Relaxed crystal structures

Na5TaO5 (C2/c), relaxed in r2SCAN+rVV10:
{"group": "C2/c", "cell": {"a": 6.247, "b": 10.126, "c": 9.957, "beta": 106.85}, "sites": [["Na", "4e", 0, 0.1694, 0.25], ["Na", "8f", 0.168, 0.3422, 0.0794], ["Na", "8f", 0.1704, 0.1154, 0.5488], ["Ta", "4e", 0, 0.5916, 0.25], ["O", "4e", 0, 0.405, 0.25], ["O", "8f", 0.1318, 0.3297, 0.6173], ["O", "8f", 0.2023, 0.1068, 0.1045]]}

NaBO2 (R-3c), relaxed in r2SCAN+rVV10:
{"group": "R-3c", "cell": {"a": 11.826, "c": 6.256}, "sites": [["Na", "18e", 0.5621, 0, 0.25], ["B", "18e", 0.8784, 0, 0.25], ["O", "18e", 0.7679, 0, 0.25], ["O", "18e", 0.1169, 0, 0.25]]}

NaV2O5 (Pmmn), relaxed in r2SCAN+rVV10:
{"group": "Pmmn", "origin": 2, "cell": {"a": 11.222, "b": 3.59, "c": 4.666}, "sites": [["Na", "2b", 0.25, 0.75, 0.8564], ["V", "4f", 0.4022, 0.25, 0.385], ["O", "2a", 0.25, 0.25, 0.5092], ["O", "4f", 0.5727, 0.25, 0.4912], ["O", "4f", 0.3866, 0.25, 0.0419]]}

NaBO2 (P21/c), relaxed in r2SCAN+rVV10:
{"group": "P2_1/c", "cell": {"a": 6.879, "b": 4.444, "c": 6.395, "beta": 124.51}, "sites": [["Na", "4e", 0.3785, 0.241, 0.2503], ["B", "4e", 0.114, 0.6782, 0.2749], ["O", "4e", 0.0761, 0.3651, 0.2891], ["O", "4e", 0.3156, 0.7565, 0.3097]]}

NaCo2O4 (Pmmn), relaxed in r2SCAN+rVV10:
{"group": "Pmmn", "origin": 2, "cell": {"a": 5.569, "b": 10.951, "c": 4.824}, "sites": [["Na", "2a", 0.25, 0.25, 0.0269], ["Na", "2b", 0.25, 0.75, 0.351], ["Co", "4e", 0.25, -0.0031, -0.002], ["Co", "4d", 0, 0, 0.5], ["O", "4e", 0.25, 0.0852, 0.3294], ["O", "4e", 0.25, 0.9118, 0.6641], ["O", "8g", 0.0016, 0.0898, 0.834]]}

NaCo3O6 (Cm), relaxed in r2SCAN+rVV10:
{"group": "Cm", "cell": {"a": 4.821, "b": 8.352, "c": 5.751, "beta": 106.14}, "sites": [["Na", "2a", 0.168, 0, 0.505], ["Co", "2a", -0.0013, 0, -0.0049], ["Co", "4b", 0.0025, 0.333, 0.0032], ["O", "2a", 0.3892, 0, 0.172], ["O", "4b", 0.8928, 0.1656, 0.173], ["O", "2a", 0.6048, 0, 0.8279], ["O", "4b", 0.1137, 0.1679, 0.8279]]}

NaCo3O6 (C2/m), relaxed in r2SCAN+rVV10:
{"group": "C2/m", "cell": {"a": 4.83, "b": 8.349, "c": 5.674, "beta": 106.12}, "sites": [["Na", "2d", 0, 0.5, 0.5], ["Co", "2a", 0, 0, 0], ["Co", "4g", 0, 0.3326, 0], ["O", "4i", 0.722, 0, 0.1734], ["O", "8j", 0.2244, 0.1656, 0.1748]]}

NaCo3O6 (Cm), relaxed in PBEsol:
{"group": "Cm", "cell": {"a": 4.82, "b": 8.341, "c": 5.875, "beta": 106.12}, "sites": [["Na", "2a", 0.168, 0, 0.505], ["Co", "2a", -0.0066, 0, -0.0058], ["Co", "4b", -0.0007, 0.3324, 0.0023], ["O", "2a", 0.3827, 0, 0.1651], ["O", "4b", 0.8898, 0.1649, 0.1691], ["O", "2a", 0.601, 0, 0.8312], ["O", "4b", 0.1105, 0.1666, 0.8317]]}

NaNi3O6 (Cm), relaxed in r2SCAN+rVV10:
{"group": "Cm", "cell": {"a": 4.883, "b": 8.267, "c": 5.799, "beta": 105.76}, "sites": [["Na", "2a", 0.168, 0, 0.505], ["Ni", "2a", 0.0044, 0, -0.0023], ["Ni", "4b", 0.0081, 0.334, 0.0066], ["O", "2a", 0.421, 0, 0.1867], ["O", "4b", 0.8945, 0.165, 0.1747], ["O", "2a", 0.5868, 0, 0.8233], ["O", "4b", 0.1249, 0.1678, 0.8334]]}

NaNi3O6 (C2/m), relaxed in r2SCAN+rVV10:
{"group": "C2/m", "cell": {"a": 4.9, "b": 8.275, "c": 5.823, "beta": 107.88}, "sites": [["Na", "2d", 0, 0.5, 0.5], ["Ni", "2a", 0, 0, 0], ["Ni", "4g", 0, 0.3337, 0], ["O", "4i", 0.7068, 0, 0.1826], ["O", "8j", 0.2333, 0.1661, 0.1712]]}

Na3Ni10O20 (P-1), relaxed in r2SCAN+rVV10:
{"group": "P-1", "cell": {"a": 12.299, "b": 5.52, "c": 8.851, "alpha": 89.72, "beta": 139.97, "gamma": 96.67}, "sites": [["Na", "1b", 0, 0, 0.5], ["Na", "2i", 0.2412, 0.3243, 0.4976], ["Ni", "1a", 0, 0, 0], ["Ni", "1c", 0, 0.5, 0], ["Ni", "2i", 0.1886, 0.2947, -0.0218], ["Ni", "2i", 0.1906, 0.7952, -0.0195], ["Ni", "2i", 0.3946, 0.0977, -0.0124], ["Ni", "2i", 0.3911, 0.596, -0.0176], ["O", "2i", 0.9693, 0.9983, 0.1978], ["O", "2i", 0.9743, 0.4925, 0.1843], ["O", "2i", 0.1564, 0.2876, 0.1668], ["O", "2i", 0.1627, 0.7877, 0.1574], ["O", "2i", 0.3498, 0.0858, 0.1429], ["O", "2i", 0.3493, 0.5818, 0.1428], ["O", "2i", 0.7626, 0.6943, 0.2034], ["O", "2i", 0.7682, 0.1921, 0.1893], ["O", "2i", 0.5533, 0.8854, 0.1655], ["O", "2i", 0.5531, 0.3879, 0.1645]]}

Na3Ni10O20 (P2/m), relaxed in r2SCAN+rVV10:
{"group": "P2/m", "cell": {"a": 4.887, "b": 13.792, "c": 5.824, "beta": 107.81}, "sites": [["Na", "1g", 0.5, 0, 0.5], ["Na", "2k", 0, 0.3024, 0.5], ["Ni", "1a", 0, 0, 0], ["Ni", "2j", 0.5, 0.0999, 0], ["Ni", "2i", 0, 0.2003, 0], ["Ni", "2j", 0.5, 0.3, 0], ["Ni", "2i", 0, 0.4002, 0], ["Ni", "1e", 0.5, 0.5, 0], ["O", "2m", 0.7067, 0, 0.1825], ["O", "4o", 0.2331, 0.0997, 0.1713], ["O", "4o", 0.7332, 0.2005, 0.1713], ["O", "4o", 0.2069, 0.3, 0.1828], ["O", "4o", 0.7328, 0.4003, 0.1687], ["O", "2n", 0.2299, 0.5, 0.1734]]}

Na3Ni10O20 (Pmma), relaxed in r2SCAN+rVV10:
{"group": "Pmma", "cell": {"a": 11.155, "b": 13.788, "c": 4.885}, "sites": [["Na", "2e", 0.25, 0, 0.3187], ["Na", "4k", 0.25, 0.3027, 0.8201], ["Ni", "2a", 0, 0, 0], ["Ni", "4h", 0, 0.0999, 0.5], ["Ni", "4g", 0, 0.2003, 0], ["Ni", "4h", 0, 0.3, 0.5], ["Ni", "4g", 0, 0.4002, 0], ["Ni", "2d", 0, 0.5, 0.5], ["O", "4i", 0.0907, 0, 0.64], ["O", "8l", 0.0852, 0.0997, 0.1707], ["O", "8l", 0.0853, 0.2006, 0.6707], ["O", "8l", 0.0908, 0.3, 0.1402], ["O", "8l", 0.084, 0.4003, 0.6713], ["O", "4j", 0.0862, 0.5, 0.1668]]}

Na3Ni10O20 (P-1), relaxed in r2SCAN+rVV10:
{"group": "P-1", "cell": {"a": 12.295, "b": 5.519, "c": 8.684, "alpha": 90.05, "beta": 139.8, "gamma": 96.25}, "sites": [["Na", "1b", 0, 0, 0.5], ["Na", "2i", 0.3824, 0.6059, 0.5], ["Ni", "1a", 0, 0, 0], ["Ni", "1c", 0, 0.5, 0], ["Ni", "2i", 0.2015, 0.2974, 0.0039], ["Ni", "2i", 0.2035, 0.7982, 0.0064], ["Ni", "2i", 0.4023, 0.0989, 0.0046], ["Ni", "2i", 0.4009, 0.5988, 0.0029], ["O", "2i", 0.9529, 0.9917, 0.1795], ["O", "2i", 0.9582, 0.4904, 0.1673], ["O", "2i", 0.16, 0.2887, 0.1711], ["O", "2i", 0.1603, 0.7882, 0.1713], ["O", "2i", 0.364, 0.0887, 0.1787], ["O", "2i", 0.3606, 0.5839, 0.1939], ["O", "2i", 0.7613, 0.6942, 0.1657], ["O", "2i", 0.758, 0.1925, 0.1639], ["O", "2i", 0.565, 0.893, 0.1714], ["O", "2i", 0.5562, 0.3875, 0.178]]}

NaBO2 (P21), relaxed in r2SCAN+rVV10:
{"group": "P2_1", "cell": {"a": 5.682, "b": 4.424, "c": 3.237, "beta": 97.41}, "sites": [["Na", "2a", 0.3797, 0.241, 0.6276], ["B", "2a", 0.1131, 0.6756, 0.9328], ["O", "2a", 0.0799, 0.3626, 0.0148], ["O", "2a", 0.3136, 0.7555, 0.7967]]}
